Relaxed point defects in InLiMg14S16 (I4/mmm)

Each is one defect in a periodic cell, named by the atoms that it adds and removes. Nearby atoms may have rearranged, and its site needn't be the most stable one. Unless it was free, the lattice is the bulk crystal's, which may come from another functional.

Mg in place of one S atom (In2Li2Mg29S31, charge +3, atomic moments summing to 0.2 μB), relaxed in r2SCAN:
64
Lattice="0 0 -10.4266 10.4441 0 0 0 -10.4441 0" pbc="T T T"
Li 6.445 -6.519 -9.117
S 10.385 -10.419 -7.916
S 2.521 -7.778 -7.885
S 7.766 -7.798 -7.862
S 0.014 -5.202 -7.911
S 5.103 -5.195 -7.897
S 2.555 -2.633 -7.891
Mg 5.157 -2.571 -7.865
S 7.771 -2.583 -7.856
S 5.152 -0.017 -7.861
Mg 7.765 -10.431 -7.795
Mg 10.384 -7.815 -7.795
Mg 2.533 -5.197 -7.765
Mg 10.405 -2.574 -7.804
Mg 2.536 -0.013 -7.796
Mg 4.983 -8.017 -7.71
Mg 7.999 -5.049 -7.721
In 5.171 -5.2 -5.252
S 5.156 -2.625 -5.252
S 2.605 -10.426 -5.242
S 7.713 -10.422 -5.244
Li 10.375 -10.433 -5.235
Mg 2.481 -7.871 -5.212
Mg 7.831 -7.873 -5.238
S 5.151 -7.787 -5.226
S 10.387 -7.745 -5.242
S 2.564 -5.208 -5.245
S 7.763 -5.205 -5.234
Mg 10.401 -5.202 -5.208
S 10.392 -2.66 -5.244
Mg 2.502 -2.541 -5.238
Mg 7.831 -2.522 -5.221
Mg 5.162 -0.003 -5.214
Mg 2.561 -10.427 -2.684
Mg 10.399 -7.811 -2.692
Mg 2.518 -5.198 -2.722
Mg 10.382 -2.601 -2.68
Mg 7.766 -0.003 -2.697
S 5.16 -10.412 -2.607
S 10.391 -10.423 -2.567
S 2.558 -7.77 -2.585
Mg 5.16 -7.84 -2.615
S 7.768 -7.803 -2.648
S 5.129 -5.203 -2.624
Mg 7.802 -5.204 -2.624
S 10.414 -5.207 -2.563
S 2.552 -2.631 -2.592
S 7.761 -2.618 -2.616
Mg 5.158 -2.54 -2.64
Mg 7.93 -7.948 -0.179
Mg 5.007 -5.047 -0.165
S 2.575 -10.419 -0.022
Mg 5.166 -10.419 -0.029
S 7.754 -10.443 -0.032
Mg 2.571 -7.899 -0.029
S 5.135 -7.772 -0.008
S 10.442 -7.761 -0.03
S 7.703 -5.21 -0.011
Mg 10.239 -5.206 -0.03
S 10.417 -2.659 -0.026
S 5.134 -2.589 -0.037
Mg 7.757 -2.598 -0.03
Mg 2.557 -2.495 -0.03
In 10.392 -0.01 -0.029

Mg in place of one S atom (In2Li2Mg29S31, charge +1, atomic moments summing to 0.5 μB), loosely relaxed in r2SCAN:
64
Lattice="0 0 -10.4266 10.4441 0 0 0 -10.4441 0" pbc="T T T"
S 5.243 -7.883 -10.406
Mg 2.633 -7.825 -10.41
Mg 7.875 -7.774 -10.418
Li 5.243 -5.333 -10.405
Mg 10.385 -5.262 -10.42
S 7.799 -5.193 -10.416
S 10.427 -2.734 -10.414
Mg 7.841 -2.627 -10.409
S 5.073 -2.383 -10.413
Mg 2.461 -3.05 -10.286
Mg 5.736 -10.288 -10.165
Mg 2.647 -10.439 -7.872
S 2.615 -7.849 -7.855
Mg 7.837 -5.218 -7.852
S 2.591 -2.619 -7.853
S 5.272 -10.427 -7.767
Mg 7.934 -10.441 -7.752
Mg 5.227 -7.819 -7.827
S 7.821 -7.827 -7.804
Mg 10.423 -7.842 -7.793
Mg 2.578 -5.264 -7.832
S 5.188 -5.196 -7.769
S 10.442 -5.22 -7.808
Mg 5.204 -2.578 -7.823
S 7.797 -2.607 -7.808
Mg 10.402 -2.599 -7.773
S 0.047 -0.002 -7.812
S 2.71 -0.004 -5.4
Li 10.313 -10.438 -5.303
Mg 2.547 -7.841 -5.274
Mg 2.535 -2.57 -5.263
Mg 5.229 -10.426 -5.199
S 7.727 -10.433 -5.184
Mg 7.868 -7.863 -5.201
S 5.176 -7.816 -5.189
S 10.442 -7.764 -5.214
S 2.589 -5.191 -5.172
In 5.218 -5.208 -5.197
S 7.809 -5.203 -5.194
Mg 10.414 -5.215 -5.213
S 10.436 -2.661 -5.197
S 5.16 -2.595 -5.18
Mg 7.856 -2.554 -5.197
Mg 2.201 -10.319 -3.155
S 10.292 -10.427 -2.765
Mg 7.793 -10.428 -2.611
S 2.565 -7.926 -2.587
Mg 5.193 -7.823 -2.552
S 7.775 -7.804 -2.598
Mg 10.361 -7.815 -2.633
Mg 2.546 -5.292 -2.574
S 5.137 -5.195 -2.617
S 10.437 -5.203 -2.607
Mg 5.217 -2.61 -2.579
S 7.766 -2.612 -2.582
Mg 10.358 -2.588 -2.623
S 5.117 -10.416 -2.52
Mg 7.808 -5.212 -2.549
S 2.557 -2.391 -2.458
Mg 3.4 -0.587 -0.753
In 0.528 -0.013 -0.065
S 10.441 -7.766 -0.005
S 2.615 -5.364 -0.022
S 8.064 -0.015 0

In in place of one S atom (In3Li2Mg28S31, charge +1), loosely relaxed in r2SCAN:
64
Lattice="0 0 -10.4266 10.4441 0 0 0 -10.4441 0" pbc="T T T"
S 5.071 -8.047 -10.425
Li 5.272 -5.22 -10.416
Mg 2.737 -2.843 -10.361
S 5.325 -2.659 -10.397
Mg 7.887 -2.689 -10.422
Mg 5.652 -0.169 -10.284
S 0.087 -10.439 -7.877
S 2.586 -7.924 -7.924
Mg 5.205 -7.891 -7.855
Mg 7.846 -5.233 -7.866
S 7.801 -7.847 -7.836
Mg 10.406 -7.829 -7.817
S 5.199 -5.266 -7.775
S 0.014 -5.216 -7.84
Mg 2.595 -5.242 -7.839
Mg 0.016 -2.601 -7.811
S 2.647 -2.631 -7.822
Mg 5.264 -2.642 -7.826
S 7.863 -2.621 -7.811
S 5.3 -0.046 -7.768
Mg 7.914 -0.014 -7.753
Mg 2.654 -0.079 -7.612
Li 10.363 -10.431 -5.295
S 10.425 -7.765 -5.253
Mg 2.528 -7.858 -5.248
S 5.163 -7.864 -5.207
Mg 7.845 -7.877 -5.222
S 2.596 -5.235 -5.211
In 5.226 -5.246 -5.206
S 7.824 -5.233 -5.216
Mg 10.426 -5.208 -5.24
S 0.023 -2.658 -5.236
Mg 2.576 -2.605 -5.212
S 5.204 -2.629 -5.186
Mg 7.89 -2.58 -5.209
S 2.705 -0.006 -5.247
Mg 5.248 -0.028 -5.187
S 7.754 -0.004 -5.202
Mg 2.359 -10.404 -2.923
S 10.323 -10.415 -2.782
Mg 7.795 -10.442 -2.657
Mg 10.346 -7.791 -2.692
Mg 10.401 -2.595 -2.665
S 2.528 -7.865 -2.603
Mg 5.156 -7.865 -2.567
S 7.748 -7.827 -2.607
Mg 2.548 -5.207 -2.598
S 5.152 -5.242 -2.638
Mg 7.803 -5.219 -2.573
S 10.423 -5.195 -2.632
S 7.808 -2.612 -2.607
Mg 5.214 -2.618 -2.543
S 2.587 -2.509 -2.527
S 5.111 -0.023 -2.498
In 0.177 -10.304 -0.168
In 3.026 -10.406 -0.086
Mg 2.456 -7.55 -0.05
S 8.005 -10.439 -0.012
Mg 7.786 -7.786 -0.011
S 10.356 -7.676 -0.039
S 2.596 -5.205 -0.014
S 7.837 -5.231 -0.007
Mg 10.406 -5.154 -0.023
S 0.079 -2.601 -0.021

In in place of one S atom (In3Li2Mg28S31, charge +3), loosely relaxed in r2SCAN:
64
Lattice="0 0 -10.4266 10.4441 0 0 0 -10.4441 0" pbc="T T T"
Mg 2.539 -8.085 -10.42
Mg 2.547 -2.399 -10.424
Li 5.974 -5.192 -10.301
S 2.583 -7.792 -7.876
S 0.048 -5.222 -7.873
S 5.141 -5.223 -7.894
S 2.586 -2.66 -7.878
S 5.178 0 -7.87
S 10.427 0 -7.898
Mg 5.197 -7.85 -7.84
S 7.797 -7.817 -7.848
Mg 10.406 -7.83 -7.772
Mg 7.881 -5.225 -7.844
Mg 5.198 -2.598 -7.837
S 7.796 -2.633 -7.841
Mg 10.406 -2.612 -7.778
Mg 2.591 -0.005 -7.76
Mg 7.786 -0.003 -7.772
Mg 2.533 -5.222 -7.639
S 2.597 -5.22 -5.252
Mg 2.53 -7.903 -5.227
Mg 7.852 -7.891 -5.215
S 5.176 -7.801 -5.212
S 10.422 -7.771 -5.217
In 5.206 -5.225 -5.228
S 7.775 -5.226 -5.211
Mg 10.394 -5.224 -5.227
S 10.426 -2.678 -5.221
S 5.174 -2.647 -5.214
Mg 7.858 -2.553 -5.216
Mg 2.531 -2.542 -5.227
S 2.643 0.001 -5.214
Mg 5.201 -0.001 -5.217
S 7.74 0.001 -5.216
Li 10.385 -0.004 -5.219
Mg 2.484 -5.219 -2.892
Mg 10.399 -7.831 -2.66
Mg 10.399 -2.615 -2.663
Mg 2.59 -0.006 -2.674
Mg 7.787 -0.003 -2.66
S 5.175 -10.442 -2.564
S 2.58 -7.774 -2.557
Mg 5.197 -7.85 -2.594
S 7.788 -7.819 -2.587
S 0.03 -5.224 -2.576
Mg 7.863 -5.226 -2.575
S 2.578 -2.675 -2.559
Mg 5.197 -2.59 -2.592
S 7.793 -2.633 -2.593
S 10.428 -10.443 -2.538
S 5.119 -5.217 -2.516
In 3.545 -5.268 -0.131
S 0.039 -7.802 -0.005
Mg 7.823 -7.797 -0.006
S 5.1 -7.637 -0.002
Mg 0.001 -5.226 -0.011
S 8.074 -5.226 -0.008
S 5.123 -2.78 -0.002
S 0.032 -2.654 -0.004
Mg 7.823 -2.648 -0.005
S 2.639 -0.014 -0.008
Mg 5.197 -0.03 -0.003
S 7.744 -0.004 -0.005
In 10.373 -0.007 -0.005

In in place of one S atom (In3Li2Mg28S31, charge -1), loosely relaxed in r2SCAN:
64
Lattice="0 0 -10.4266 10.4441 0 0 0 -10.4441 0" pbc="T T T"
S 10.398 -2.77 -10.398
Mg 7.824 -2.695 -10.41
S 5.284 -2.6 -10.401
S 7.889 -0.015 -10.425
Mg 2.671 -2.793 -10.231
S 2.607 -7.953 -7.951
Mg 5.223 -7.899 -7.912
Mg 2.581 -5.304 -7.854
Mg 7.843 -5.253 -7.877
Mg 10.433 -7.891 -7.838
S 7.827 -7.846 -7.836
S 5.206 -5.264 -7.784
S 10.441 -5.263 -7.812
S 7.827 -2.655 -7.789
Mg 5.233 -2.627 -7.841
Mg 10.436 -2.633 -7.773
S 5.269 -0.043 -7.812
Mg 7.852 -0.033 -7.756
S 2.62 -2.752 -7.696
Mg 2.578 -0.206 -7.68
S 10.393 -0.04 -7.661
Mg 2.558 -7.855 -5.312
S 0.003 -7.76 -5.257
S 5.215 -7.833 -5.264
Mg 7.884 -7.884 -5.247
S 2.608 -5.22 -5.225
In 5.22 -5.224 -5.22
S 7.828 -5.228 -5.227
Mg 10.44 -5.226 -5.219
S 0.003 -2.692 -5.188
S 5.208 -2.612 -5.184
Mg 7.886 -2.573 -5.195
S 2.708 -0.002 -5.23
Mg 5.254 -0.003 -5.222
S 7.751 -0.007 -5.227
Li 10.361 -0.007 -5.221
Mg 2.558 -2.587 -5.147
S 10.374 -10.409 -2.776
Mg 2.55 -10.22 -2.8
S 2.621 -7.685 -2.767
Mg 7.852 -10.42 -2.687
S 7.82 -7.794 -2.654
Mg 10.425 -7.819 -2.677
S 5.204 -5.192 -2.658
S 5.29 -10.42 -2.633
Mg 5.232 -7.835 -2.598
Mg 7.838 -5.199 -2.577
S 10.437 -5.196 -2.629
Mg 2.577 -5.14 -2.592
S 7.831 -2.609 -2.607
Mg 10.435 -2.56 -2.605
Mg 5.227 -2.557 -2.53
S 2.607 -2.484 -2.492
Mg 2.651 -7.679 -0.224
S 10.385 -7.698 -0.051
S 5.277 -7.875 -0.037
Mg 7.818 -7.77 -0.036
S 2.6 -5.235 -0.011
Li 5.265 -5.233 -0.007
S 7.811 -5.229 -0.013
Mg 10.385 -5.23 -0.007
In 2.679 -0.017 -0.041
Mg 5.394 -0.019 0
In 10.431 -0.005 -0.002

In in place of one S atom (In3Li2Mg28S31, charge -3), loosely relaxed in r2SCAN:
64
Lattice="0 0 -10.4266 10.4441 0 0 0 -10.4441 0" pbc="T T T"
S 5.318 -7.86 -10.423
Mg 2.628 -7.758 -10.401
Mg 5.319 -0.029 -10.405
S 7.884 -0.007 -10.424
Mg 5.214 -7.858 -7.875
Mg 7.843 -5.214 -7.869
Mg 5.207 -2.577 -7.886
Mg 2.588 -10.403 -7.764
S 5.324 -10.44 -7.776
Mg 7.867 -10.439 -7.756
Mg 0.005 -7.855 -7.798
S 7.824 -7.804 -7.798
Mg 2.584 -5.2 -7.839
S 5.231 -5.214 -7.792
S 10.421 -5.219 -7.8
S 2.621 -2.685 -7.752
Mg 0.021 -2.57 -7.817
S 7.832 -2.626 -7.808
S 2.62 -7.72 -7.712
S 10.37 -10.433 -7.622
S 2.704 -10.443 -5.216
Mg 7.878 -7.882 -5.213
Mg 2.557 -7.837 -5.203
S 5.247 -7.84 -5.211
S 10.425 -7.748 -5.214
S 2.592 -5.214 -5.228
In 5.205 -5.225 -5.215
S 7.833 -5.225 -5.215
Mg 10.437 -5.22 -5.22
S 10.428 -2.693 -5.22
Mg 2.558 -2.6 -5.24
S 5.239 -2.606 -5.226
Mg 7.881 -2.568 -5.224
Mg 5.239 -0.002 -5.207
S 7.742 -0.004 -5.224
Li 10.374 -0.004 -5.219
S 10.326 -0.004 -2.802
S 2.623 -7.743 -2.703
S 2.621 -2.725 -2.724
Mg 2.543 -0.029 -2.689
Mg 7.842 -0.004 -2.681
Mg 0.013 -7.859 -2.628
S 7.825 -7.814 -2.628
Mg 2.586 -5.239 -2.605
S 5.239 -5.23 -2.64
Mg 7.842 -5.227 -2.565
S 10.421 -5.228 -2.636
Mg 0.006 -2.595 -2.633
Mg 5.216 -2.591 -2.559
S 7.827 -2.64 -2.64
S 5.326 -0.009 -2.63
Mg 5.201 -7.874 -2.544
In 0.058 -10.426 -0.025
In 2.664 -10.433 -0.019
Mg 7.813 -7.76 -0.001
S 10.329 -7.67 0.001
S 2.589 -5.225 -0.008
Li 5.246 -5.232 0
S 7.8 -5.213 -0.003
Mg 10.392 -5.223 -0.004
S 10.374 -2.785 -0.015
Mg 2.67 -2.674 -0.044
Mg 7.841 -2.677 -0.009
S 5.33 -2.624 -0.009

In in place of one S atom (In3Li2Mg28S31, charge +2, atomic moments summing to 0.5 μB), loosely relaxed in r2SCAN:
64
Lattice="0 0 -10.4266 10.4441 0 0 0 -10.4441 0" pbc="T T T"
Li 5.958 -5.203 -10.27
S 2.574 -7.801 -7.88
S 0.053 -5.224 -7.883
S 5.117 -5.226 -7.896
S 2.578 -2.652 -7.879
S 5.178 -0.005 -7.859
S 10.416 -0.002 -7.897
Mg 5.188 -7.856 -7.842
S 7.796 -7.814 -7.844
Mg 10.404 -7.831 -7.776
Mg 7.891 -5.228 -7.828
Mg 5.189 -2.597 -7.835
S 7.795 -2.64 -7.84
Mg 10.407 -2.615 -7.779
Mg 2.589 -0.003 -7.76
Mg 7.78 -0.004 -7.767
Mg 2.543 -5.226 -7.633
Mg 2.54 -7.901 -5.228
S 5.176 -7.862 -5.217
Mg 7.848 -7.886 -5.215
S 10.426 -7.786 -5.223
S 2.555 -5.224 -5.231
In 5.229 -5.223 -5.227
S 7.852 -5.227 -5.195
Mg 10.412 -5.224 -5.225
S 10.426 -2.662 -5.226
S 5.179 -2.585 -5.209
Mg 7.851 -2.562 -5.213
Mg 2.539 -2.545 -5.226
S 2.616 -0.001 -5.221
Mg 5.199 -0.002 -5.218
S 7.763 -0.001 -5.217
Li 10.395 -0.002 -5.225
Mg 2.477 -5.214 -2.845
Mg 10.399 -7.831 -2.667
Mg 10.4 -2.617 -2.672
Mg 2.586 -0.002 -2.685
Mg 7.78 -0.002 -2.664
Mg 5.191 -7.857 -2.593
S 2.573 -7.795 -2.572
S 7.792 -7.822 -2.592
S 0.011 -5.223 -2.588
Mg 7.856 -5.226 -2.576
S 2.571 -2.643 -2.58
Mg 5.191 -2.589 -2.595
S 7.797 -2.628 -2.592
S 5.176 -0.002 -2.58
S 5.106 -5.223 -2.484
S 10.416 -0.001 -2.55
In 3.552 -5.222 -0.105
Mg 2.557 -8.06 -0.007
S 0.03 -7.807 -0.009
S 5.142 -7.787 -0.007
Mg 7.806 -7.808 -0.008
Mg 0.041 -5.22 -0.03
S 8.074 -5.228 -0.004
S 5.135 -2.682 -0.001
S 0.018 -2.638 -0.008
Mg 7.808 -2.646 -0.006
Mg 2.539 -2.402 -0.013
S 2.613 -0.006 -0.007
Mg 5.199 -0.005 -0.006
S 7.769 -0.009 -0.002
In 10.377 -0.002 -0.01

In in place of one S atom (In3Li2Mg28S31, charge -2, atomic moments summing to 0.5 μB), loosely relaxed in r2SCAN:
64
Lattice="0 0 -10.4266 10.4441 0 0 0 -10.4441 0" pbc="T T T"
S 5.299 -7.852 -10.413
Mg 7.816 -7.759 -10.419
S 10.36 -7.667 -10.409
Mg 5.357 -0.011 -10.422
S 7.885 -0.007 -10.424
Mg 2.639 -7.731 -10.314
Mg 5.222 -7.847 -7.858
Mg 7.845 -5.206 -7.871
Mg 5.214 -2.569 -7.89
S 5.299 -10.431 -7.793
Mg 7.859 -10.432 -7.753
S 7.823 -7.802 -7.796
Mg 10.442 -7.836 -7.784
Mg 2.584 -5.173 -7.833
S 5.227 -5.205 -7.78
S 10.429 -5.202 -7.805
Mg 0.015 -2.561 -7.828
S 2.616 -2.628 -7.809
S 7.837 -2.615 -7.82
Mg 2.581 -10.326 -7.719
S 2.623 -7.707 -7.701
S 10.377 -10.418 -7.645
Mg 2.561 -2.604 -5.268
S 7.749 -10.442 -5.221
Mg 7.88 -7.877 -5.203
Mg 2.553 -7.844 -5.17
S 5.231 -7.83 -5.195
S 10.433 -7.751 -5.203
S 2.607 -5.222 -5.218
In 5.214 -5.223 -5.218
S 7.821 -5.22 -5.218
Mg 10.435 -5.22 -5.22
S 10.437 -2.69 -5.237
S 5.235 -2.617 -5.237
Mg 7.886 -2.563 -5.232
S 2.706 -0.001 -5.214
Mg 5.249 -0.002 -5.217
Li 10.364 -0.001 -5.226
S 10.355 -0.021 -2.798
S 5.221 -5.243 -2.656
S 2.625 -2.739 -2.737
Mg 10.443 -2.611 -2.655
Mg 2.554 -0.12 -2.716
Mg 7.848 -0.012 -2.682
Mg 10.442 -7.87 -2.62
S 2.606 -7.818 -2.625
S 7.824 -7.825 -2.614
Mg 2.577 -5.271 -2.599
Mg 7.839 -5.235 -2.568
S 10.425 -5.241 -2.632
Mg 5.223 -2.6 -2.572
S 7.824 -2.641 -2.641
S 5.306 -0.019 -2.638
Mg 5.205 -7.882 -2.538
Mg 2.664 -2.725 -0.121
In 0.027 -10.422 -0.029
S 2.6 -5.229 -0.003
Li 5.257 -5.221 -0.003
S 7.809 -5.215 -0.006
Mg 10.39 -5.216 -0.005
S 10.386 -2.77 -0.034
Mg 7.83 -2.68 -0.016
S 5.301 -2.603 -0.015
In 2.669 -0.008 -0.004

In in place of one Li atom (In3LiMg28S32, charge +2), loosely relaxed in r2SCAN:
64
Lattice="0 0 -10.4266 10.4441 0 0 0 -10.4441 0" pbc="T T T"
S 7.856 -10.439 -10.424
S -0.001 -7.852 -10.423
S 2.549 -5.22 -10.424
S 0.003 -2.585 -10.424
S 5.223 -2.545 -10.423
S 2.591 0 -10.423
Mg 5.221 -7.838 -7.872
Mg 2.607 -5.22 -7.865
Mg 7.84 -5.218 -7.872
Mg 5.224 -2.605 -7.865
S 5.221 -10.442 -7.798
Mg 7.777 -10.439 -7.827
S 10.442 -10.439 -7.799
S 2.599 -7.845 -7.814
S 7.84 -7.838 -7.817
Mg 10.442 -7.773 -7.826
S 0.001 -5.217 -7.798
S 5.222 -5.22 -7.764
Mg 0.005 -2.662 -7.83
S 2.603 -2.597 -7.812
S 7.849 -2.597 -7.816
Mg 2.667 0 -7.83
In 0 -10.442 -5.214
Mg 5.224 -10.442 -5.217
S 7.858 -10.438 -5.214
S 5.22 -7.861 -5.215
S 10.44 -7.856 -5.213
Mg 2.625 -7.817 -5.217
Mg 7.817 -7.814 -5.217
Mg 0.003 -5.22 -5.217
S 2.584 -5.222 -5.214
In 5.223 -5.22 -5.214
S 7.866 -5.218 -5.214
S 0.005 -2.584 -5.211
Mg 2.629 -2.627 -5.214
S 5.225 -2.579 -5.212
Mg 7.821 -2.621 -5.217
S 2.588 -0.002 -5.21
S 5.223 -5.219 -2.668
S 5.226 -10.441 -2.635
Mg 7.786 -10.442 -2.594
Mg 0.002 -7.783 -2.593
S 2.604 -7.841 -2.621
Mg 5.226 -7.832 -2.563
S 7.847 -7.843 -2.621
S 0 -5.223 -2.635
Mg 2.607 -5.222 -2.557
Mg 7.836 -5.222 -2.562
Mg 0.003 -2.664 -2.596
S 2.604 -2.601 -2.616
Mg 5.225 -2.604 -2.556
S 7.845 -2.599 -2.622
S 0.005 -0.003 -2.645
Mg 2.667 0 -2.596
In 0.002 -10.442 -0.013
Mg 5.223 -10.441 -0.001
S 5.223 -7.894 -0.005
Mg 2.668 -7.775 -0.004
Mg 7.778 -7.774 -0.007
Mg 0.002 -5.219 -0.001
Li 5.224 -5.22 -0.003
S 7.899 -5.219 -0.003
Mg 2.667 -2.665 0.001
Mg 7.778 -2.665 -0.005

In in place of one Li atom (In3LiMg28S32, charge +1, atomic moments summing to 0.6 μB), loosely relaxed in r2SCAN:
64
Lattice="0 0 -10.4266 10.4441 0 0 0 -10.4441 0" pbc="T T T"
In 0 -10.442 -10.42
Mg 2.663 -7.78 -10.425
Mg 7.785 -7.781 -10.423
Mg 7.785 -2.659 -10.425
Mg 5.223 -7.835 -7.876
Mg 2.61 -5.22 -7.874
Mg 7.839 -5.22 -7.876
Mg 5.222 -2.607 -7.874
S -0.001 -10.439 -7.819
Mg 2.664 -10.442 -7.834
S 5.223 -10.443 -7.804
Mg 7.781 -10.442 -7.833
Mg 0.001 -7.776 -7.833
S 2.607 -7.837 -7.809
S 7.839 -7.837 -7.804
S 0.002 -5.218 -7.804
S 5.224 -5.221 -7.777
Mg 0.001 -2.659 -7.835
S 2.605 -2.603 -7.811
S 7.839 -2.604 -7.809
In 0.002 -10.442 -5.218
S 2.664 -10.442 -5.22
Mg 5.223 -10.442 -5.211
S 7.782 -10.443 -5.216
S 0.003 -7.779 -5.216
Mg 2.617 -7.827 -5.212
S 5.221 -7.842 -5.217
Mg 7.827 -7.824 -5.209
Mg 0.001 -5.219 -5.212
S 2.599 -5.223 -5.218
In 5.223 -5.22 -5.215
S 7.846 -5.218 -5.217
S 0.002 -2.66 -5.22
Mg 2.62 -2.617 -5.215
S 5.227 -2.597 -5.219
Mg 7.831 -2.614 -5.212
S 5.223 -5.22 -2.65
Mg 2.671 -10.442 -2.603
S 5.225 -10.442 -2.619
Mg 7.781 -10.442 -2.6
Mg 0.001 -7.777 -2.6
S 2.605 -7.836 -2.613
Mg 5.223 -7.835 -2.561
S 7.841 -7.838 -2.611
S 0.002 -5.221 -2.62
Mg 2.607 -5.22 -2.558
Mg 7.839 -5.22 -2.561
Mg 0 -2.666 -2.602
S 2.605 -2.602 -2.617
Mg 5.223 -2.604 -2.558
S 7.839 -2.602 -2.613
S 0.005 0 -2.604
S 2.645 -10.442 -0.009
Mg 5.224 -10.441 0
S 7.802 -10.442 -0.003
S 5.224 -7.873 -0.005
S 0.002 -7.799 -0.003
Mg 0.002 -5.22 0
S 2.569 -5.22 -0.004
Li 5.223 -5.22 -0.001
S 7.878 -5.22 -0.005
Mg 2.663 -2.659 0
S 0.003 -2.641 -0.009
S 5.224 -2.566 -0.004

Mg in place of one Li atom (In4Li3Mg57S64, charge +1), relaxed in r2SCAN:
128
Lattice="0 -10.4441 10.4266 10.4441 0 10.4266 -10.4441 0 10.4266" pbc="T T T"
S 0 0 2.604
Mg -2.597 -2.597 5.214
S 0.001 -2.608 5.213
Mg 2.598 -2.598 5.214
S -2.608 0.001 5.213
Mg 0 0 5.214
S 2.608 0 5.213
S -0.001 -5.219 7.812
S -2.608 -2.609 7.817
Mg 0 -2.64 7.806
S 2.608 -2.608 7.817
S -5.219 0 7.812
Mg -2.64 -0.001 7.806
S 0 0 7.823
Mg 2.641 0 7.806
S 5.219 0.001 7.812
Mg -2.601 -5.225 7.863
Mg 2.601 -5.225 7.863
Mg -5.225 -2.601 7.863
Mg 5.225 -2.601 7.862
Mg -2.656 -7.788 10.425
S 0.003 -7.838 10.427
Mg 2.659 -7.785 10.424
Li -5.222 -5.222 10.427
S -2.558 -5.223 10.427
Mg 0 -5.222 10.427
S 2.558 -5.221 10.426
Li 5.222 -5.222 10.426
Mg -7.788 -2.656 10.425
Mg -2.658 -2.658 10.429
Mg 2.657 -2.656 10.429
Mg 7.786 -2.658 10.425
S -5.223 -2.558 10.427
S -0.003 -2.607 10.426
S 5.221 -2.558 10.426
Mg -5.222 0 10.427
S -2.606 -0.003 10.426
Mg 5.222 0 10.427
S 7.838 -0.003 10.427
In 0 0 10.458
S -2.608 -7.837 13.037
Mg 0.001 -7.803 13.047
S 2.609 -7.836 13.036
Mg -2.601 -5.219 12.991
S 0.001 -5.224 13.042
Mg 2.602 -5.219 12.991
S -7.836 -2.608 13.037
Mg -5.219 -2.601 12.991
S -2.61 -2.61 13.034
S 2.61 -2.61 13.034
Mg 5.219 -2.601 12.99
S 7.836 -2.608 13.037
Mg -7.804 0 13.046
S -5.225 0 13.042
S 0 0 13.015
S 5.225 0 13.042
Mg 7.804 -0.001 13.047
S -5.222 -5.222 13.078
S 5.223 -5.222 13.077
Mg 0 -2.619 13.081
Mg -2.62 -0.001 13.082
Mg 2.619 0 13.081
S -5.223 -7.849 15.64
Mg -2.598 -7.846 15.64
S 0 -7.836 15.64
Mg 2.597 -7.847 15.64
S 5.219 -7.849 15.64
S -7.848 -5.223 15.64
In -5.222 -5.222 15.64
S -2.596 -5.221 15.639
Mg 0 -5.198 15.64
S 2.596 -5.225 15.64
In 5.222 -5.222 15.64
S 7.848 -5.218 15.639
S 0.001 -2.652 15.639
S -5.221 -2.596 15.64
Mg -2.563 -2.563 15.64
Mg 2.564 -2.564 15.64
S 5.226 -2.596 15.64
Mg -5.198 0 15.64
Li 0 0 15.64
S 2.652 -0.001 15.639
Mg 5.198 0 15.64
S -7.834 -7.834 18.246
S -2.608 -7.837 18.243
Mg 0.001 -7.804 18.233
S 2.609 -7.836 18.244
S 7.835 -7.835 18.247
S -5.222 -5.222 18.202
S 0 -5.225 18.239
S 5.222 -5.222 18.203
S -2.61 -2.61 18.246
Mg 0 -2.62 18.198
S 2.61 -2.61 18.247
Mg -2.619 0 18.198
Mg 2.62 0 18.198
Mg -5.225 -7.843 18.289
Mg 5.225 -7.843 18.289
Mg -2.601 -5.22 18.288
Mg 2.601 -5.22 18.29
S 0.001 0 18.265
In 0 0 20.822
S -7.838 -10.441 20.853
S 2.606 -10.441 20.852
S -5.221 -7.886 20.853
S 5.223 -7.886 20.853
Mg -2.656 -7.787 20.855
S 0.003 -7.838 20.853
Mg 2.659 -7.785 20.856
S -2.558 -5.223 20.852
Mg 0 -5.222 20.853
S 2.558 -5.221 20.854
S -0.003 -2.607 20.853
Mg -5.219 -7.843 23.417
Mg 5.219 -7.843 23.417
Mg -2.601 -5.225 23.417
Mg 2.601 -5.225 23.418
S -2.609 -7.835 23.46
Mg 0 -7.824 23.508
S 2.61 -7.834 23.461
S 0 -5.219 23.468
Mg 0 -2.64 23.473
S -2.652 -10.443 26.067
Mg -2.564 -7.88 26.067
Mg 2.563 -7.881 26.067
S -0.001 -7.792 26.067
Mg 0 -5.247 26.067
Mg 0 -7.825 28.625
